Relaxed structures: I4/mcm Mo2B(101) on P63mc AlN(11-20)

4 cells of Mo2B(101) on 3 of AlN(11-20), with [010] along [1-100]; the film is strained by +2.2% and −2.9% in the plane and +0.4% along its normal. The learned potential PET-MAD placed the film on the substrate, for up to three pairs of terminations. DFT then relaxed up to 6 Å on each side of the interface, with the rest of the substrate held and the rest of the film rigid, and the same atoms of each slab alone.

The interface (72 Al, 28 B, 56 Mo and 72 N atoms), relaxed in r2SCAN+rVV10:
228
Lattice="0 5.3721 0 -14.9154 0 0 0 0 43.2" pbc="T T F"
N -11.808 0.896 6.654
N -6.837 0.896 6.654
N -1.865 0.896 6.654
N -14.293 4.478 6.655
N -9.321 4.478 6.655
N -4.349 4.478 6.655
Al -10.046 0.734 6.825
Al -5.074 0.734 6.825
Al -0.102 0.734 6.825
Al -12.53 4.64 6.822
Al -7.559 4.64 6.822
Al -2.587 4.64 6.822
Al -12.428 1.804 8.137
Al -7.456 1.804 8.137
Al -2.484 1.804 8.137
Al -9.943 3.568 8.136
Al -4.971 3.568 8.136
Al 0.001 3.568 8.136
N -14.324 1.79 8.174
N -9.353 1.79 8.174
N -4.381 1.79 8.174
N -11.838 3.582 8.172
N -6.867 3.582 8.172
N -1.895 3.582 8.172
N -11.853 0.905 9.73
Al -9.953 0.891 9.749
N -6.881 0.905 9.73
Al -4.981 0.891 9.749
N -1.909 0.905 9.73
Al -0.009 0.891 9.749
N -14.338 4.468 9.729
Al -12.438 4.482 9.748
N -9.366 4.468 9.729
Al -7.466 4.482 9.748
N -4.395 4.468 9.729
Al -2.494 4.482 9.748
N -14.333 1.79 11.282
Al -12.438 1.794 11.284
N -9.361 1.79 11.282
Al -7.466 1.794 11.284
N -4.39 1.79 11.282
Al -2.494 1.794 11.284
N -11.848 3.582 11.281
Al -9.952 3.579 11.284
N -6.876 3.582 11.281
Al -4.98 3.579 11.284
N -1.904 3.582 11.281
Al -0.009 3.579 11.284
N -11.849 0.895 12.831
Al -9.952 0.895 12.831
N -6.878 0.895 12.831
Al -4.98 0.895 12.831
N -1.906 0.895 12.831
Al -0.008 0.895 12.831
N -14.335 4.477 12.831
Al -12.438 4.477 12.831
N -9.364 4.477 12.831
Al -7.466 4.477 12.831
N -4.392 4.477 12.831
Al -2.494 4.477 12.831
N -14.335 1.791 14.381
Al -12.438 1.791 14.381
N -9.364 1.791 14.381
Al -7.466 1.791 14.381
N -4.392 1.791 14.381
Al -2.494 1.791 14.381
N -11.849 3.581 14.381
Al -9.952 3.581 14.381
N -6.878 3.581 14.381
Al -4.98 3.581 14.381
N -1.906 3.581 14.381
Al -0.008 3.581 14.381
N -11.849 0.895 15.932
Al -9.952 0.895 15.932
N -6.878 0.895 15.932
Al -4.98 0.895 15.932
N -1.906 0.895 15.932
Al -0.008 0.895 15.932
N -14.335 4.477 15.932
Al -12.438 4.477 15.932
N -9.364 4.477 15.932
Al -7.466 4.477 15.932
N -4.392 4.477 15.932
Al -2.494 4.477 15.932
N -14.335 1.791 17.483
Al -12.438 1.791 17.483
N -9.364 1.791 17.483
Al -7.466 1.791 17.483
N -4.392 1.791 17.483
Al -2.494 1.791 17.483
N -11.849 3.581 17.483
Al -9.952 3.581 17.483
N -6.878 3.581 17.483
Al -4.98 3.581 17.483
N -1.906 3.581 17.483
Al -0.008 3.581 17.483
N -11.853 0.863 19.015
Al -9.953 0.889 19.04
Al -4.988 0.924 19.027
N -1.905 0.905 19.045
Al -0.01 0.871 19.047
Al -12.453 4.451 19.019
N -9.358 4.473 19.032
Al -7.465 4.491 19.041
N -4.391 4.513 19.003
Al -2.491 4.486 19.041
N -6.888 0.918 19.057
N -14.35 4.442 19.057
N -4.398 1.868 20.537
N -11.862 3.51 20.522
Al -4.972 3.65 20.545
N -14.341 1.707 20.64
Al -12.44 1.723 20.571
N -9.371 1.786 20.608
Al -7.478 1.829 20.618
Al -2.504 1.811 20.591
Al -0.026 3.508 20.609
Al -9.974 3.567 20.558
N -6.873 3.625 20.624
N -1.916 3.599 20.614
N -4.355 4.663 22.019
N -11.816 0.732 22.063
Al -5.014 1.042 22.098
Al -12.487 4.354 22.069
N -9.376 4.468 22.106
Al -7.514 4.548 22.149
Al -0.03 0.761 22.201
Al -9.927 0.883 22.184
N -6.891 0.95 22.183
N -1.918 0.939 22.172
N -14.36 4.333 22.187
Al -2.462 4.518 22.194
N -11.884 3.313 23.443
N -4.468 2.089 23.507
Al -5.025 3.849 23.469
Al -12.431 1.53 23.579
Al -10.033 3.53 23.576
N -9.25 1.779 23.743
Al -2.637 1.896 23.668
N -1.818 3.633 23.749
N -14.332 1.461 23.829
Al -14.853 3.344 23.783
N -6.915 3.705 23.752
Al -7.363 1.778 23.869
B -7.641 3.839 25.135
Mo -1.184 0.289 25.389
Mo -9.129 0.289 25.523
Mo -12.333 3.314 25.481
Mo -4.888 2.669 25.593
B -11.276 1.303 25.703
Mo -5.998 5.133 25.777
Mo -13.38 0.554 25.853
B -3.116 1.256 25.888
Mo -9.506 2.843 25.945
Mo -1.882 3.16 25.94
B -14.508 3.963 25.88
Mo -7.117 2.106 26.955
Mo -3.454 4.777 27.124
Mo -14.651 2.191 27.238
Mo -11.001 4.899 27.166
B -1.965 1.264 27.316
B -13.261 4.073 27.398
B -9.304 1.196 27.583
B -5.577 3.847 27.584
Mo -7.858 4.728 27.608
Mo -4.103 2.058 27.827
Mo -11.669 2.223 27.794
Mo -0.473 4.911 27.789
Mo -5.673 0.309 28.976
Mo -13.079 0.356 28.978
B -7.918 1.194 29.041
Mo -9.354 3.029 28.962
Mo -1.887 2.999 28.997
B -4.186 3.909 29.206
B -11.516 3.951 29.318
B -0.316 1.251 29.356
Mo -2.583 0.307 29.521
Mo -6.364 2.941 29.535
Mo -10.054 0.342 29.564
Mo -13.748 3.069 29.568
Mo -11.51 2.137 30.78
Mo -4.052 2.137 30.78
Mo -7.781 4.823 30.78
Mo -0.323 4.823 30.78
B -13.715 1.23 31.072
B -6.257 1.23 31.072
B -9.986 3.916 31.072
B -2.529 3.916 31.072
Mo -8.467 2.14 31.359
Mo -1.01 2.14 31.359
Mo -12.196 4.826 31.359
Mo -4.738 4.826 31.359
Mo -9.936 0.353 32.591
Mo -2.479 0.353 32.591
Mo -13.665 3.039 32.591
Mo -6.207 3.039 32.591
B -12.209 1.246 32.801
B -4.751 1.246 32.801
B -8.48 3.932 32.801
B -1.022 3.932 32.801
Mo -14.357 0.3 33.174
Mo -6.899 0.3 33.174
Mo -10.628 2.986 33.174
Mo -3.17 2.986 33.174
Mo -8.271 2.196 34.357
Mo -0.814 2.196 34.357
Mo -12 4.882 34.357
Mo -4.543 4.882 34.357
B -10.375 1.268 34.782
B -2.917 1.268 34.782
B -14.104 3.954 34.782
B -6.646 3.954 34.782
Mo -12.727 2.091 34.977
Mo -5.269 2.091 34.977
Mo -8.998 4.778 34.977
Mo -1.54 4.778 34.977
Mo -14.256 0.377 36.163
Mo -6.798 0.377 36.163
Mo -10.527 3.063 36.163
Mo -3.069 3.063 36.163
B -9.142 1.259 36.318
B -1.684 1.259 36.318
B -12.871 3.945 36.318
B -5.413 3.945 36.318
Mo -11.225 0.228 36.608
Mo -3.767 0.228 36.608
Mo -7.496 2.914 36.608
Mo -0.038 2.914 36.608

The strained slab of I4/mcm Mo2B(101) alone (28 B and 56 Mo atoms), relaxed in r2SCAN+rVV10:
84
Lattice="0 5.3721 0 -14.9154 0 0 0 0 25.6" pbc="T T F"
Mo -8.744 0.197 7.26
Mo -1.287 0.197 7.26
Mo -12.473 2.883 7.26
Mo -5.016 2.883 7.26
B -10.846 1.204 7.513
B -3.388 1.204 7.513
B -14.575 3.89 7.513
B -7.117 3.89 7.513
Mo -13.184 0.308 7.741
Mo -5.726 0.309 7.741
Mo -9.455 2.995 7.741
Mo -1.998 2.995 7.741
Mo -14.716 2.048 8.871
Mo -7.259 2.048 8.871
Mo -10.987 4.734 8.871
Mo -3.53 4.734 8.871
B -9.591 1.199 9.108
B -2.134 1.199 9.108
B -13.32 3.885 9.108
B -5.863 3.885 9.108
Mo -11.7 2.126 9.502
Mo -4.242 2.126 9.502
Mo -7.971 4.812 9.502
Mo -0.513 4.812 9.502
Mo -13.129 0.253 10.697
Mo -5.671 0.253 10.697
Mo -9.4 2.939 10.697
Mo -1.942 2.939 10.697
B -7.831 1.19 11.038
B -0.373 1.19 11.038
B -11.559 3.875 11.038
B -4.102 3.875 11.038
Mo -10.082 0.288 11.269
Mo -2.624 0.288 11.269
Mo -13.811 2.974 11.269
Mo -6.353 2.974 11.269
Mo -11.559 2.081 12.511
Mo -4.101 2.081 12.511
Mo -7.83 4.767 12.511
Mo -0.372 4.767 12.511
B -13.764 1.174 12.803
B -6.306 1.174 12.803
B -10.035 3.86 12.803
B -2.578 3.86 12.803
Mo -8.516 2.084 13.09
Mo -1.058 2.084 13.09
Mo -12.245 4.77 13.09
Mo -4.787 4.77 13.09
Mo -9.985 0.297 14.322
Mo -2.527 0.297 14.322
Mo -13.714 2.983 14.322
Mo -6.256 2.983 14.322
B -12.258 1.19 14.533
B -4.8 1.19 14.533
B -8.529 3.876 14.533
B -1.071 3.876 14.533
Mo -14.405 0.244 14.905
Mo -6.948 0.244 14.905
Mo -10.677 2.93 14.905
Mo -3.219 2.93 14.905
Mo -8.32 2.14 16.088
Mo -0.863 2.14 16.088
Mo -12.049 4.826 16.088
Mo -4.591 4.826 16.088
B -10.424 1.212 16.514
B -2.966 1.212 16.514
B -14.153 3.898 16.514
B -6.695 3.898 16.514
Mo -12.776 2.035 16.708
Mo -5.318 2.035 16.708
Mo -9.047 4.722 16.708
Mo -1.589 4.722 16.708
Mo -14.305 0.321 17.894
Mo -6.847 0.321 17.894
Mo -10.576 3.007 17.894
Mo -3.118 3.007 17.894
B -9.191 1.203 18.049
B -1.733 1.203 18.049
B -12.92 3.889 18.049
B -5.462 3.889 18.049
Mo -11.273 0.172 18.34
Mo -3.816 0.172 18.34
Mo -7.545 2.858 18.34
Mo -0.087 2.858 18.34
